Relaxed structures from a DFT study of the aqueous cleavage of the Si-N bond of Si(NH2)3-NH2 (a cluster model of silicon nitride) by H2SO4; 3 further explicit waters, its parts already together

They can include metastable forms and fragments. Learned potentials proposed many of the starting structures.

The reactants' complex (16 H, 4 N, 7 O, 1 S and 1 Si atoms, singlet), relaxed in B3LYP-D4 in a continuum of water:
29
pbc="F F F"
N -2.589 0.954 1.663
Si -1.665 1.124 0.282
N -1.248 -0.566 -0.208
N -2.361 2.087 -0.892
N 0 1.798 0.495
O 0.824 -0.905 -1.996
S 1.941 0.104 -2.005
O 2.684 0.019 -3.27
O 1.331 1.46 -1.849
O 2.836 -0.172 -0.848
O 1.243 -3.234 -0.609
O 0.136 -2.088 1.664
O 1.883 0.054 1.672
H -2.501 0.165 2.3
H -3.109 1.729 2.07
H -0.519 -0.632 -0.972
H -2.078 -1.072 -0.543
H -1.824 2.56 -1.616
H -3.356 2.051 -1.104
H 0.537 1.79 -0.425
H -0.015 2.767 0.839
H 0.606 1.246 1.148
H -0.841 -1.144 0.583
H 0.719 -3.922 -1.045
H 1.124 -2.426 -1.168
H 0.806 -1.387 1.83
H 0.534 -2.622 0.936
H 2.314 -0.045 0.782
H 2.586 0.31 2.288

The products' complex (16 H, 4 N, 7 O, 1 S and 1 Si atoms, singlet), relaxed in B3LYP-D4 in a continuum of water:
29
pbc="F F F"
N -0.39 -1.424 1.973
Si -0.068 0.098 0.813
N 0.306 1.557 -0.431
N 1.131 0.675 1.875
N -2.869 2.376 -0.594
O 2.507 -0.274 -1.155
S 1.552 -1.361 -1.332
O 0.302 -1.037 -0.425
O 1.006 -1.44 -2.688
O 2.053 -2.651 -0.857
O -1.676 0.428 0.85
O -0.83 0.677 -3.013
O 2.086 -3.009 1.909
H -1.13 -2.02 1.591
H 0.45 -2.022 2.081
H -0.195 1.43 -1.327
H 0.051 2.477 -0.06
H 2.135 -2.953 0.929
H 1.688 1.508 1.708
H -2.083 1.178 0.302
H -3.87 2.4 -0.384
H -0.699 -1.147 2.91
H 1.371 0.231 2.756
H -2.514 3.321 -0.43
H -2.786 2.203 -1.599
H -0.202 -0.076 -3.045
H -0.609 1.219 -3.785
H 1.978 -3.953 2.099
H 1.302 1.59 -0.67

An intermediate (16 H, 4 N, 7 O, 1 S and 1 Si atoms, singlet), relaxed in B3LYP-D4 in a continuum of water:
29
pbc="F F F"
N 1.404 0.93 1.013
Si -0.066 -0.305 1.26
N -0.423 0.358 2.788
N -1.64 -1.477 1.397
N 0.92 -1.656 0.836
O -2.986 1.246 0.374
S -1.752 1.587 -0.328
O -1.061 2.74 0.24
O -1.923 1.675 -1.781
O -0.783 0.351 -0.159
O 0.389 -2.228 -1.991
O 2.416 0.727 -1.69
O 0.093 0.356 -3.141
H 1.068 1.896 1.083
H 2.158 0.824 1.699
H -1.178 0.041 3.388
H 0.125 1.092 3.226
H -1.744 -2.073 0.57
H -2.498 -0.916 1.452
H 1.934 -1.566 0.866
H 0.656 -2.588 1.15
H 1.825 0.844 0.066
H -1.634 -2.099 2.212
H 0.257 -1.361 -2.428
H 0.585 -2.001 -1.053
H 2.842 1.55 -1.97
H 1.611 0.651 -2.255
H 0.059 0.548 -4.09
H -0.653 0.854 -2.734

An intermediate (16 H, 4 N, 7 O, 1 S and 1 Si atoms, singlet), relaxed in B3LYP-D4 in a continuum of water:
29
pbc="F F F"
N -1.785 -0.008 -1.147
Si -1.046 -0.388 0.605
N -2.135 -1.678 0.826
N -1.174 1.27 1.074
N -0.166 -0.828 2.306
O 2.435 -1.551 -1.168
S 1.112 -1.983 -0.712
O 1.168 -2.916 0.41
O 0.473 -0.65 -0.153
O 0.249 -2.435 -1.798
O -0.158 2.031 -2.463
O 1.134 2.58 -0.105
O 3.319 0.85 -0.052
H -2.769 0.277 -1.131
H -1.253 0.739 -1.637
H -2.166 -2.266 1.653
H -2.862 -1.923 0.16
H -1.847 1.868 0.597
H -1.146 1.518 2.061
H 0.606 -0.186 2.514
H -0.788 -0.818 3.121
H -1.725 -0.837 -1.747
H 0.251 -1.765 2.251
H 0.388 2.27 -1.671
H 0.454 1.573 -3.059
H 0.414 2.119 0.39
H 1.906 1.969 -0.068
H 4.062 1.168 -0.586
H 3.049 0.001 -0.471

An intermediate (16 H, 4 N, 7 O, 1 S and 1 Si atoms, singlet), relaxed in B3LYP-D4 in a continuum of water:
29
pbc="F F F"
N 0.026 -1.448 2.716
Si 0.026 -0.453 1.323
N -0.784 1.089 1.157
N -1.559 -1.386 0.642
N 1.631 0.478 2.005
O -0.284 -1.254 -2.434
S -1.422 -0.462 -2.927
O -2.429 -0.272 -1.875
O -1.966 -0.962 -4.178
O -0.868 0.973 -3.288
O 0.936 -0.897 -0.013
O 0.15 2.176 -1.284
O 2.642 0.941 -1.169
H -0.66 -2.175 2.894
H 2.145 0.187 -0.773
H -0.512 1.84 1.791
H -1.801 1.094 1.082
H -1.92 -0.99 -0.245
H -2.337 -1.361 1.309
H 1.924 1.244 1.391
H 1.501 0.883 2.938
H 0.698 -1.373 3.474
H -1.368 -2.377 0.461
H 2.434 -0.157 2.071
H 0.46 -1.095 -0.852
H -0.218 1.808 -0.432
H -0.473 1.454 -2.457
H 2.939 0.623 -2.035
H 1.088 1.87 -1.292

An intermediate (16 H, 4 N, 7 O, 1 S and 1 Si atoms, singlet), relaxed in B3LYP-D4 in a continuum of water:
29
pbc="F F F"
N 0.231 -1.17 0.251
Si -0.024 0.348 1.301
N -0.476 0.155 2.92
N -1.889 0.354 0.728
N 1.868 0.259 1.757
O -1.718 0.073 -2.16
S -0.477 0.717 -2.693
O -0.544 0.85 -4.153
O 0.694 -0.136 -2.3
O -0.333 2.053 -2.044
O 0.278 1.761 0.522
O 3.035 0.48 -0.954
O -2.058 -2.419 -1.08
H 0.952 -1.807 0.604
H -0.615 -1.747 0.084
H -1.438 0.142 3.246
H 0.187 0.099 3.689
H -2.441 -0.439 1.074
H -2.361 1.203 1.056
H 2.231 0.382 -1.514
H 2.168 -0.577 2.269
H 0.524 -0.877 -0.716
H -1.977 0.345 -0.307
H 2.43 0.32 0.886
H -0.028 1.926 -0.413
H 2.14 1.066 2.329
H 3.34 1.386 -1.112
H -1.945 -1.603 -1.623
H -1.753 -3.144 -1.645

An intermediate (16 H, 4 N, 7 O, 1 S and 1 Si atoms, singlet), relaxed in B3LYP-D4 in a continuum of water:
29
pbc="F F F"
N 0.684 0.446 -2.201
Si 1.045 -0.58 -0.895
N 1.413 -2.238 -0.784
N 1.088 0.283 0.763
N 2.965 -0.17 -1.114
O -2.216 3.049 2.896
S -1.916 1.912 2.007
O -3.122 1.563 1.195
O -0.797 2.259 1.079
O -1.515 0.722 2.82
O -0.725 -0.937 -0.626
O -2.645 0.633 -1.233
O -1.532 -1.685 1.683
H -0.251 0.56 -2.581
H -2.39 1.372 -1.806
H 0.691 -2.951 -0.759
H 2.345 -2.632 -0.87
H 0.874 -0.379 1.518
H 0.357 1.042 0.841
H -1.539 -0.799 2.148
H 3.556 -0.577 -0.38
H 1.385 0.887 -2.788
H 1.982 0.717 1.017
H 3.32 -0.541 -2.003
H -1.024 -1.317 0.279
H -2.842 1.04 -0.338
H -1.459 -0.278 -0.917
H -0.901 -2.234 2.174
H 3.167 0.836 -1.125

An intermediate (16 H, 4 N, 7 O, 1 S and 1 Si atoms, singlet), relaxed in B3LYP-D4 in a continuum of water:
29
pbc="F F F"
N 0.504 2.04 1.119
Si 0.633 0.208 0.423
N 0.825 -1.525 -0.465
N -0.332 -0.507 1.766
N -1.032 0.527 -0.545
O 2.44 1.846 -3.034
S 1.562 2.133 -1.905
O 1.506 0.821 -1.076
O 2.095 3.181 -1.02
O 0.18 2.434 -2.318
O 2.134 -0.018 1.227
O -1.801 -2.745 1.202
O -2.004 -2.14 -1.431
H -0.431 2.459 1.12
H 0.815 2.03 2.094
H 0.94 -2.266 0.233
H 1.663 -1.536 -1.051
H -1.082 0.092 2.117
H -1.256 -1.922 1.44
H -2.903 -2.106 -1.787
H -0.894 1.204 -1.311
H 1.122 2.693 0.614
H 0.245 -0.738 2.576
H -1.768 0.906 0.059
H 2.903 0.213 0.689
H -1.43 -0.334 -0.957
H -2.584 -2.708 1.771
H -2.093 -2.43 -0.486
H 0.042 -1.812 -1.064

A reactant or product on its own (7 H, 3 N, 4 O, 1 S and 1 Si atoms, singlet), relaxed in B3LYP-D4 in a continuum of water:
16
pbc="F F F"
N -1.687 0.172 1.505
Si -0.599 -0.122 0.274
N -0.986 -1.454 -0.663
N -0.517 1.236 -0.976
O 0.902 0.018 0.966
S 2.362 -0.262 0.291
O 2.606 -1.677 0.505
O 3.244 0.619 1.032
O 2.186 0.1 -1.112
H -2.687 0.021 1.397
H -1.452 0.7 2.342
H -1.269 -2.335 -0.24
H -0.648 -1.579 -1.616
H -0.399 2.16 -0.538
H -1.357 1.294 -1.567
H 0.297 1.108 -1.599
